Relaxed structures from a DFT study of Co on Ga's site in Ga2O3 (C2/m)

They can include metastable forms and reference structures, such as a clean host or a free molecule. Learned potentials proposed many of the starting structures, and made any amorphous part.

A periodic cell (1 Co, 67 Ga and 102 O atoms, charge +1, net moment 1 μB), relaxed in r2SCAN:
170
Lattice="-3.3555 -4.5596 -11.2827 -1.3864 -12.1589 5.6413 -10.8701 6.0794 -5.6413" pbc="T T T"
Ga -13.53 1.519 -15.263
O -13.067 -4.555 -13.48
O -13.058 -1.519 -13.486
O -13.067 1.517 -13.488
Ga -10.182 -3.037 -12.944
Ga -10.18 -0.001 -12.946
O -9.184 -1.517 -12.659
O -9.195 -4.56 -12.646
Ga -13.414 -6.075 -12.324
Ga -13.41 -3.035 -12.324
Ga -13.411 -0.003 -12.329
O -11.522 -6.077 -11.628
O -5.397 -4.564 -11.641
O -11.513 -3.043 -11.634
O -11.514 0.005 -11.641
O -13.582 -7.597 -10.915
O -7.453 -6.086 -10.918
O -13.574 -4.56 -10.917
O -7.447 -3.04 -10.928
O -13.568 -1.519 -10.923
Ga -11.679 -10.633 -10.232
Ga -11.698 -7.597 -10.238
Ga -5.559 -6.08 -10.248
Ga -11.679 -4.562 -10.23
Ga -5.568 -3.045 -10.232
Ga -11.677 -1.523 -10.234
Ga -11.681 1.515 -10.237
O -9.789 -7.599 -9.895
O -3.653 -6.082 -9.906
O -9.761 -4.576 -9.87
O -9.766 -1.524 -9.904
O -9.76 1.525 -9.92
Ga -8.779 -9.097 -9.614
Ga -8.779 -6.102 -9.612
Ga -8.774 -3.044 -9.618
Ga -8.779 -0.002 -9.615
O -12.029 -12.151 -9.078
O -12.019 -9.107 -9.059
O -5.932 -7.601 -9.092
O -12.018 -6.09 -9.057
O -5.935 -4.572 -9.072
O -12.028 -3.044 -9.074
O -5.921 -1.523 -9.076
O -12.025 -0.001 -9.077
O -12.03 3.036 -9.082
O -8.303 -12.145 -7.849
O -8.34 -9.032 -7.796
O -8.341 -6.166 -7.794
O -8.305 -3.053 -7.842
O -8.31 -0.001 -7.843
Ga -5.445 -13.677 -7.304
Ga -5.441 -10.636 -7.305
Ga -11.549 -9.129 -7.294
Ga -5.461 -7.6 -7.332
Ga -11.55 -6.069 -7.292
Ga -5.443 -4.563 -7.304
Ga -11.566 -3.037 -7.301
Ga -5.448 -1.522 -7.303
Ga -11.565 0 -7.301
Ga -11.569 3.04 -7.306
O -4.455 -12.155 -7.011
O -10.56 -10.641 -7.016
O -4.466 -9.106 -7.006
O -10.488 -7.599 -6.985
O -4.466 -6.092 -7.007
O -10.561 -4.557 -7.011
O -4.457 -3.044 -7.013
O -10.571 -1.52 -7.012
O -10.573 1.522 -7.018
O -10.574 4.562 -7.024
Ga -8.663 -13.68 -6.696
Ga -8.663 -10.647 -6.682
Ga -8.665 -4.551 -6.676
Ga -2.541 -3.04 -6.694
Ga -8.664 -1.518 -6.686
Ga -8.665 1.521 -6.686
Co -8.681 -7.598 -6.625
O -6.783 -13.674 -6
O -6.789 -10.617 -6.003
O -12.891 -9.108 -6.009
O -6.86 -7.598 -6.043
O -12.892 -6.094 -6.008
O -6.789 -4.581 -5.998
O -6.782 -1.527 -5.994
O -6.781 1.523 -5.999
O -8.833 -12.144 -5.284
O -8.844 -9.056 -5.328
O -8.844 -6.141 -5.325
O -2.701 -4.558 -5.285
O -8.834 -3.054 -5.276
O -2.708 -1.523 -5.286
O -8.833 -0.001 -5.279
O -8.832 3.046 -5.284
Ga -6.951 -12.166 -4.592
Ga -6.936 -9.129 -4.589
Ga -13.087 -7.6 -4.594
Ga -6.934 -6.07 -4.587
Ga -6.948 -3.033 -4.586
Ga -6.947 0.003 -4.589
Ga -6.939 3.043 -4.593
O -5.047 -15.203 -4.265
O -5.047 -12.153 -4.267
O -5.037 -9.112 -4.279
O -11.167 -7.599 -4.292
O -5.034 -6.087 -4.278
O -11.15 -4.564 -4.276
O -5.041 -3.047 -4.264
O -11.165 -1.517 -4.26
O -5.036 -0.001 -4.268
O -11.165 1.522 -4.261
Ga -4.058 -13.679 -3.98
Ga -4.045 -10.638 -3.98
Ga -10.18 -9.109 -3.973
Ga -4.03 -7.6 -3.978
Ga -10.182 -6.088 -3.972
Ga -4.038 -4.562 -3.982
Ga -10.172 -3.036 -3.968
Ga -4.049 -1.523 -3.981
Ga -10.169 0.003 -3.975
Ga -10.168 3.04 -3.978
O -7.291 -7.599 -3.455
O -7.323 -10.631 -3.445
O -7.32 -4.568 -3.439
O -7.302 -1.518 -3.429
O -7.295 1.525 -3.434
O -3.584 -13.68 -2.209
O -3.573 -10.641 -2.21
O -9.693 -9.113 -2.211
O -3.571 -7.602 -2.206
O -9.696 -6.081 -2.209
O -3.58 -4.565 -2.206
O -9.703 -3.038 -2.196
O -3.581 -1.522 -2.206
O -3.571 1.52 -2.21
Ga -6.838 -10.639 -1.667
Ga -6.83 -7.602 -1.669
Ga -6.838 -4.563 -1.662
Ga -6.832 -1.519 -1.656
O -5.843 -12.158 -1.385
O -5.837 -9.122 -1.391
O -5.842 -6.081 -1.378
O -11.966 -4.559 -1.377
O -5.845 -3.045 -1.372
Ga -3.929 -12.16 -1.055
Ga -3.93 -3.043 -1.052
Ga -3.93 0.001 -1.051
Ga -3.925 -9.123 -1.05
Ga -10.052 -7.597 -1.039
Ga -3.929 -6.084 -1.048
Ga -10.059 -4.559 -1.042
O -2.032 -9.125 -0.358
O -8.159 -7.592 -0.358
O -2.036 -6.079 -0.358
O -2.039 -3.042 -0.365
O -8.168 -4.56 -0.349
O -4.086 -10.647 0.352
O -4.09 -7.601 0.352
O -10.218 -6.073 0.363
O -4.096 -4.559 0.363
Ga -2.201 -10.637 1.046
Ga -2.204 -7.597 1.048
Ga -2.2 -4.562 1.035
O -6.413 -9.116 1.371
O -6.405 -6.063 1.405
Ga -5.426 -10.641 1.657
Ga -5.421 -7.597 1.659
O -2.549 -12.158 2.201
O -2.551 -9.119 2.203
O -2.574 -6.071 2.209
Ga -2.09 -12.158 3.979

A periodic cell (1 Co, 67 Ga and 102 O atoms, charge -1, net moment 3 μB), relaxed in r2SCAN:
170
Lattice="-3.3555 -4.5596 -11.2827 -1.3864 -12.1589 5.6413 -10.8701 6.0794 -5.6413" pbc="T T T"
Ga -13.522 1.518 -15.26
O -13.06 -4.561 -13.492
O -13.061 -1.523 -13.489
O -13.058 1.516 -13.486
Ga -10.192 -3.042 -12.946
Ga -10.192 -0.001 -12.946
O -9.192 -4.558 -12.665
O -9.202 -1.524 -12.657
Ga -13.409 -6.083 -12.334
Ga -13.423 -3.041 -12.332
Ga -13.422 -0.003 -12.329
O -11.522 -6.081 -11.65
O -5.388 -4.557 -11.642
O -11.532 -3.039 -11.647
O -11.53 -0.006 -11.642
O -13.57 -7.601 -10.931
O -7.446 -6.076 -10.927
O -13.582 -4.559 -10.93
O -7.45 -3.044 -10.918
O -13.587 -1.521 -10.925
Ga -11.691 -10.643 -10.239
Ga -11.678 -7.601 -10.232
Ga -5.56 -6.078 -10.228
Ga -11.693 -4.558 -10.242
Ga -5.548 -3.034 -10.239
Ga -11.695 -1.519 -10.239
Ga -11.693 1.52 -10.237
O -9.769 -7.6 -9.905
O -3.644 -6.08 -9.912
O -9.788 -4.555 -9.932
O -9.786 -1.523 -9.908
O -9.791 1.511 -9.899
Ga -8.78 -9.128 -9.601
Ga -8.781 -6.07 -9.604
Ga -8.791 -3.044 -9.615
Ga -8.787 -0.004 -9.624
O -12.05 -12.165 -9.079
O -12.056 -9.128 -9.089
O -5.898 -7.598 -9.074
O -12.056 -6.072 -9.091
O -5.882 -4.548 -9.085
O -12.051 -3.036 -9.082
O -5.898 -1.519 -9.076
O -12.052 0 -9.079
O -12.041 3.043 -9.077
O -8.244 -9.211 -7.88
O -8.243 -5.989 -7.883
O -8.323 -12.178 -7.839
O -8.321 -3.022 -7.846
O -8.323 0.002 -7.848
Ga -5.442 -13.68 -7.304
Ga -5.45 -10.642 -7.304
Ga -11.579 -9.117 -7.311
Ga -5.471 -7.6 -7.285
Ga -11.577 -6.082 -7.313
Ga -5.447 -4.558 -7.305
Ga -11.575 -3.04 -7.309
Ga -5.437 -1.519 -7.303
Ga -11.579 0 -7.308
Ga -11.575 3.039 -7.304
O -4.446 -12.162 -7.022
O -10.591 -10.643 -7.022
O -4.456 -9.12 -7.025
O -10.627 -7.6 -7.04
O -4.454 -6.08 -7.024
O -10.588 -4.557 -7.027
O -4.443 -3.038 -7.019
O -10.586 -1.517 -7.021
O -10.585 1.518 -7.017
O -10.581 4.558 -7.016
Ga -8.674 -13.68 -6.677
Ga -8.665 -10.627 -6.69
Co -8.667 -7.6 -6.693
Ga -8.663 -4.573 -6.694
Ga -2.539 -3.042 -6.684
Ga -8.671 -1.519 -6.687
Ga -8.672 1.519 -6.691
O -6.773 -13.689 -5.997
O -6.758 -10.672 -5.987
O -12.916 -9.13 -5.994
O -12.913 -6.07 -5.994
O -6.757 -4.527 -5.991
O -6.772 -1.507 -6.001
O -6.777 1.52 -5.999
O -6.723 -7.6 -5.928
O -8.834 -12.186 -5.278
O -8.819 -9.224 -5.251
O -8.818 -5.977 -5.254
O -2.713 -4.562 -5.281
O -8.831 -3.015 -5.286
O -2.701 -1.517 -5.28
O -8.836 0.004 -5.285
O -8.838 3.035 -5.283
Ga -6.938 -12.155 -4.595
Ga -6.958 -9.114 -4.601
Ga -13.059 -7.6 -4.599
Ga -6.958 -6.085 -4.602
Ga -6.94 -3.043 -4.599
Ga -6.942 -0.001 -4.598
Ga -6.949 3.038 -4.596
O -5.021 -15.197 -4.268
O -5.022 -12.167 -4.26
O -11.149 -7.602 -4.266
O -11.172 -4.557 -4.26
O -5.026 -3.028 -4.262
O -11.161 -1.525 -4.272
O -5.031 0.005 -4.262
O -11.163 1.517 -4.272
O -5.035 -9.125 -4.244
O -5.037 -6.072 -4.247
Ga -4.025 -13.681 -3.975
Ga -4.041 -10.641 -3.974
Ga -10.159 -9.133 -3.99
Ga -4.055 -7.598 -3.977
Ga -10.156 -6.074 -3.992
Ga -4.047 -4.555 -3.973
Ga -10.165 -3.045 -3.987
Ga -4.033 -1.513 -3.974
Ga -10.174 -0.003 -3.982
Ga -10.174 3.037 -3.979
O -7.274 -10.649 -3.424
O -7.322 -7.599 -3.419
O -7.275 -4.548 -3.428
O -7.292 -1.518 -3.439
O -7.3 1.517 -3.438
O -3.565 -13.68 -2.2
O -3.573 -10.638 -2.198
O -9.715 -9.124 -2.204
O -3.576 -7.597 -2.202
O -9.712 -6.08 -2.206
O -3.571 -4.553 -2.201
O -9.702 -3.042 -2.212
O -3.569 -1.517 -2.201
O -3.577 1.519 -2.198
Ga -6.82 -10.64 -1.657
Ga -6.832 -7.598 -1.66
Ga -6.821 -4.557 -1.66
Ga -6.827 -1.52 -1.666
O -5.828 -12.16 -1.364
O -5.836 -9.116 -1.361
O -5.834 -6.081 -1.371
O -11.963 -4.56 -1.375
O -5.832 -3.035 -1.37
Ga -10.056 -7.601 -1.056
Ga -10.051 -4.561 -1.052
Ga -3.921 -12.159 -1.04
Ga -3.927 -9.115 -1.043
Ga -3.927 -6.075 -1.042
Ga -3.925 -3.036 -1.037
Ga -3.926 -0.001 -1.038
O -2.04 -9.115 -0.359
O -8.171 -7.605 -0.359
O -2.039 -6.08 -0.36
O -8.164 -4.56 -0.364
O -2.035 -3.038 -0.354
O -4.095 -10.633 0.366
O -4.094 -7.598 0.366
O -10.222 -6.085 0.354
O -4.092 -4.559 0.357
Ga -2.204 -10.641 1.048
Ga -2.201 -7.603 1.045
Ga -2.209 -4.56 1.055
O -6.426 -9.117 1.38
O -6.432 -6.085 1.357
Ga -5.429 -10.632 1.671
Ga -5.432 -7.594 1.673
O -2.555 -12.163 2.206
O -2.557 -9.121 2.207
O -2.533 -6.09 2.199
Ga -2.086 -12.159 3.978

The perfect supercell (136 Ga and 204 O atoms), relaxed in r2SCAN:
340
Lattice="-8.901 -7.5993 11.2827 -7.5146 13.6787 5.6413 -10.8701 -12.1589 -5.6413" pbc="T T T"
O -11.163 -10.639 -4.266
Ga -10.17 -9.119 -3.978
O -7.297 -7.599 -3.436
O -9.702 -9.119 -2.205
O -9.702 -6.079 -2.205
Ga -12.958 -12.159 -1.663
Ga -12.958 -9.119 -1.663
Ga -12.958 -6.079 -1.663
Ga -6.83 -4.559 -1.663
Ga -12.958 -3.039 -1.663
O -11.965 -10.639 -1.376
O -11.965 -7.599 -1.376
O -5.837 -6.079 -1.376
O -11.965 -4.559 -1.376
O -5.837 -3.039 -1.376
Ga -10.054 -7.599 -1.047
Ga -10.054 -4.559 -1.047
Ga -16.183 -3.039 -1.047
Ga -3.926 -3.04 -1.047
O -14.293 -12.159 -0.358
O -14.293 -9.119 -0.358
O -8.165 -7.599 -0.358
O -14.293 -6.079 -0.358
O -8.165 -4.559 -0.358
O -14.293 -3.04 -0.358
O -8.165 -1.52 -0.358
O -14.293 0 -0.358
O -16.349 -10.639 0.358
O -10.221 -9.119 0.358
O -16.349 -7.599 0.358
O -10.221 -6.079 0.358
O -16.349 -4.559 0.358
O -10.221 -3.039 0.358
O -16.349 -1.52 0.358
O -4.092 -1.52 0.358
O -10.221 0 0.358
O -16.349 1.52 0.358
Ga -14.46 -13.678 1.047
Ga -14.46 -10.639 1.047
Ga -14.46 -7.599 1.047
Ga -8.331 -6.079 1.047
Ga -14.46 -4.559 1.047
Ga -8.331 -3.039 1.047
Ga -14.46 -1.52 1.047
Ga -2.203 -1.52 1.047
Ga -8.331 0 1.047
Ga -14.46 1.52 1.047
Ga -2.203 1.52 1.047
Ga -8.331 3.04 1.047
O -12.549 -10.639 1.376
O -12.549 -7.599 1.376
O -6.421 -6.079 1.376
O -12.549 -4.559 1.376
O -18.677 -3.039 1.376
O -6.421 -3.039 1.376
O -12.549 -1.52 1.376
O -18.677 0 1.376
O -6.421 0 1.376
O -12.549 1.52 1.376
O -6.421 3.04 1.376
Ga -17.684 -10.639 1.663
Ga -11.556 -9.119 1.663
Ga -17.684 -7.599 1.663
Ga -11.556 -6.079 1.663
Ga -17.684 -4.559 1.663
Ga -5.428 -4.559 1.663
Ga -11.556 -3.039 1.663
Ga -17.684 -1.52 1.663
Ga -5.428 -1.52 1.663
Ga -11.556 0 1.663
Ga -17.685 1.52 1.663
Ga -5.428 1.52 1.663
Ga -11.556 3.04 1.663
O -14.812 -12.159 2.205
O -14.812 -9.119 2.205
O -8.684 -7.599 2.205
O -14.812 -6.079 2.205
O -8.684 -4.559 2.205
O -14.812 -3.039 2.205
O -8.684 -1.52 2.205
O -14.812 0 2.205
O -2.555 0 2.205
O -8.684 1.52 2.205
O -14.812 3.04 2.205
O -2.556 3.04 2.205
O -8.684 4.56 2.205
O -17.217 -16.718 3.436
O -17.217 -13.678 3.436
O -17.217 -10.639 3.437
O -11.088 -9.119 3.437
O -17.217 -7.599 3.436
O -11.088 -6.079 3.436
O -17.217 -4.559 3.436
O -4.96 -4.559 3.437
O -11.088 -3.039 3.436
O -17.217 -1.52 3.437
O -4.96 -1.52 3.436
O -11.088 0 3.436
O -17.216 1.52 3.436
O -4.96 1.52 3.436
O -11.088 3.04 3.436
O -4.96 4.56 3.436
O -11.088 6.08 3.436
O -4.96 7.6 3.436
Ga -14.344 -12.159 3.978
Ga -14.344 -9.119 3.978
Ga -8.216 -7.599 3.978
Ga -14.344 -6.079 3.978
Ga -20.472 -4.559 3.978
Ga -8.216 -4.559 3.978
Ga -14.344 -3.039 3.978
Ga -20.472 -1.52 3.978
Ga -8.216 -1.52 3.978
Ga -14.344 0 3.978
Ga -8.216 1.52 3.978
Ga -14.344 3.04 3.978
Ga -8.216 4.56 3.978
Ga -14.344 6.08 3.978
Ga -8.216 7.6 3.978
O -19.479 -12.159 4.266
O -13.351 -10.639 4.266
O -19.479 -9.119 4.266
O -13.351 -7.599 4.266
O -19.48 -6.079 4.266
O -7.223 -6.079 4.266
O -13.351 -4.559 4.266
O -19.48 -3.039 4.266
O -7.223 -3.039 4.266
O -13.351 -1.52 4.266
O -19.479 0 4.266
O -7.223 0 4.266
O -13.351 1.52 4.266
O -7.223 3.04 4.266
O -13.351 4.56 4.266
O -7.223 6.08 4.266
O -7.223 9.119 4.266
Ga -17.569 -15.198 4.595
Ga -17.569 -12.159 4.595
Ga -11.441 -10.639 4.595
Ga -17.569 -9.119 4.595
Ga -11.441 -7.599 4.595
Ga -17.569 -6.079 4.595
Ga -11.441 -4.559 4.595
Ga -17.569 -3.039 4.595
Ga -5.312 -3.04 4.595
Ga -11.441 -1.52 4.595
Ga -17.569 0 4.595
Ga -5.312 0 4.595
Ga -11.441 1.52 4.595
Ga -17.569 3.04 4.595
Ga -5.313 3.04 4.595
Ga -11.441 4.56 4.595
Ga -5.313 6.08 4.595
Ga -11.441 7.6 4.595
O -15.68 -15.198 5.283
O -15.68 -12.159 5.283
O -15.68 -9.119 5.283
O -9.551 -7.599 5.283
O -15.68 -6.079 5.283
O -21.808 -4.559 5.283
O -9.551 -4.559 5.283
O -15.68 -3.039 5.283
O -21.808 -1.519 5.283
O -9.551 -1.52 5.283
O -15.68 0 5.283
O -9.551 1.52 5.283
O -15.68 3.04 5.283
O -9.551 4.56 5.283
O -9.551 7.6 5.283
O -9.551 10.639 5.283
O -17.735 -16.718 6
O -17.735 -13.678 6
O -17.735 -10.639 6
O -11.607 -9.119 6
O -17.735 -7.599 6
O -11.607 -6.079 6
O -17.735 -4.559 6
O -5.479 -4.559 6
O -11.607 -3.039 6
O -17.735 -1.52 6
O -5.479 -1.519 6
O -11.607 0 6
O -17.735 1.52 6
O -11.607 3.04 6
O -11.607 6.08 6
O -11.607 9.119 6
Ga -15.846 -13.678 6.688
Ga -21.974 -12.159 6.688
Ga -15.846 -10.639 6.688
Ga -21.974 -9.119 6.688
Ga -9.718 -9.119 6.688
Ga -15.846 -7.599 6.688
Ga -21.974 -6.079 6.688
Ga -9.718 -6.079 6.688
Ga -15.846 -4.559 6.688
Ga -21.974 -3.039 6.688
Ga -9.718 -3.039 6.688
Ga -15.846 -1.52 6.688
Ga -9.718 0 6.688
Ga -15.846 1.52 6.688
Ga -9.718 3.04 6.688
Ga -15.846 4.56 6.688
Ga -9.718 6.08 6.688
Ga -9.718 9.119 6.688
O -20.064 -15.198 7.017
O -20.064 -12.159 7.017
O -13.936 -10.639 7.017
O -20.064 -9.119 7.017
O -13.936 -7.599 7.017
O -20.064 -6.079 7.017
O -7.807 -6.079 7.017
O -13.936 -4.559 7.017
O -20.064 -3.039 7.017
O -7.807 -3.039 7.017
O -13.936 -1.52 7.017
O -20.064 0 7.017
O -7.807 0 7.017
O -13.935 1.52 7.017
O -7.807 3.04 7.017
O -13.935 4.56 7.017
O -7.807 6.08 7.017
Ga -19.071 -13.678 7.305
Ga -12.943 -12.159 7.304
Ga -19.071 -10.639 7.305
Ga -12.943 -9.119 7.305
Ga -19.071 -7.599 7.305
Ga -12.942 -6.079 7.305
Ga -19.071 -4.559 7.305
Ga -6.814 -4.559 7.305
Ga -12.943 -3.039 7.305
Ga -19.071 -1.52 7.305
Ga -6.814 -1.519 7.305
Ga -12.943 0 7.304
Ga -19.071 1.52 7.305
Ga -12.942 3.04 7.305
Ga -12.942 6.08 7.305
O -22.327 -13.678 7.846
O -16.198 -12.159 7.846
O -22.327 -10.639 7.846
O -16.198 -9.119 7.846
O -22.326 -7.599 7.846
O -10.07 -7.599 7.846
O -16.198 -6.079 7.846
O -22.326 -4.559 7.846
O -10.07 -4.559 7.846
O -16.198 -3.039 7.846
O -22.326 -1.519 7.846
O -10.07 -1.519 7.846
O -16.198 0 7.846
O -10.07 1.52 7.846
O -16.198 3.04 7.846
O -10.07 4.56 7.846
O -10.07 7.6 7.846
O -10.07 10.639 7.846
O -18.603 -10.639 9.078
O -24.731 -9.119 9.078
O -12.475 -9.119 9.078
O -18.603 -7.599 9.078
O -24.731 -6.079 9.078
O -12.475 -6.079 9.078
O -18.603 -4.559 9.078
O -12.475 -3.039 9.078
O -18.603 -1.52 9.078
O -12.475 0 9.078
O -18.603 1.52 9.078
O -12.475 3.04 9.078
O -12.475 6.08 9.078
Ga -15.731 -9.119 9.62
Ga -21.859 -7.599 9.62
Ga -9.602 -7.599 9.62
Ga -15.73 -6.079 9.62
Ga -21.859 -4.559 9.62
Ga -9.602 -4.559 9.62
Ga -15.731 -3.039 9.62
Ga -21.859 -1.52 9.62
Ga -9.602 -1.52 9.62
Ga -15.73 0 9.62
Ga -9.602 1.52 9.62
Ga -15.73 3.04 9.62
Ga -9.602 4.56 9.62
O -20.866 -9.119 9.907
O -14.738 -7.599 9.907
O -20.866 -6.079 9.907
O -8.609 -6.079 9.907
O -14.738 -4.559 9.907
O -20.866 -3.039 9.907
O -8.609 -3.04 9.907
O -14.738 -1.52 9.907
O -20.866 0 9.907
O -14.738 1.52 9.907
O -14.738 4.56 9.907
Ga -18.955 -9.119 10.236
Ga -25.084 -7.599 10.236
Ga -12.827 -7.599 10.236
Ga -18.955 -6.079 10.236
Ga -25.084 -4.559 10.236
Ga -12.827 -4.559 10.236
Ga -18.955 -3.039 10.236
Ga -12.827 -1.52 10.236
Ga -18.955 0 10.236
Ga -12.827 1.52 10.236
Ga -12.827 4.56 10.236
Ga -12.827 7.599 10.236
O -10.938 -7.599 10.925
O -17.066 -6.079 10.925
O -23.194 -4.559 10.925
O -10.938 -4.559 10.925
O -17.066 -3.039 10.925
O -10.938 -1.52 10.925
O -17.066 0 10.924
O -10.938 1.52 10.924
O -17.066 3.04 10.925
O -10.938 4.56 10.925
O -12.993 -6.079 11.641
O -19.122 -4.559 11.641
O -12.993 -3.039 11.641
O -19.122 -1.519 11.641
O -12.993 0 11.641
O -19.122 1.52 11.641
O -12.993 3.04 11.641
O -12.993 6.08 11.641
Ga -23.361 -3.039 12.33
Ga -11.104 -3.039 12.33
Ga -17.232 -1.52 12.33
Ga -17.232 1.52 12.33
O -21.45 -3.039 12.658
O -15.322 -1.52 12.658
O -21.45 0 12.658
O -15.322 1.52 12.658
O -15.322 4.56 12.658
Ga -14.329 -3.039 12.946
Ga -20.457 -1.52 12.946
Ga -14.329 0 12.946
Ga -14.329 3.04 12.946
Ga -14.329 6.08 12.946
O -17.585 0 13.488
O -17.585 3.04 13.488
O -19.989 1.52 14.719
Ga -17.117 3.04 15.261
O -16.124 4.56 15.549
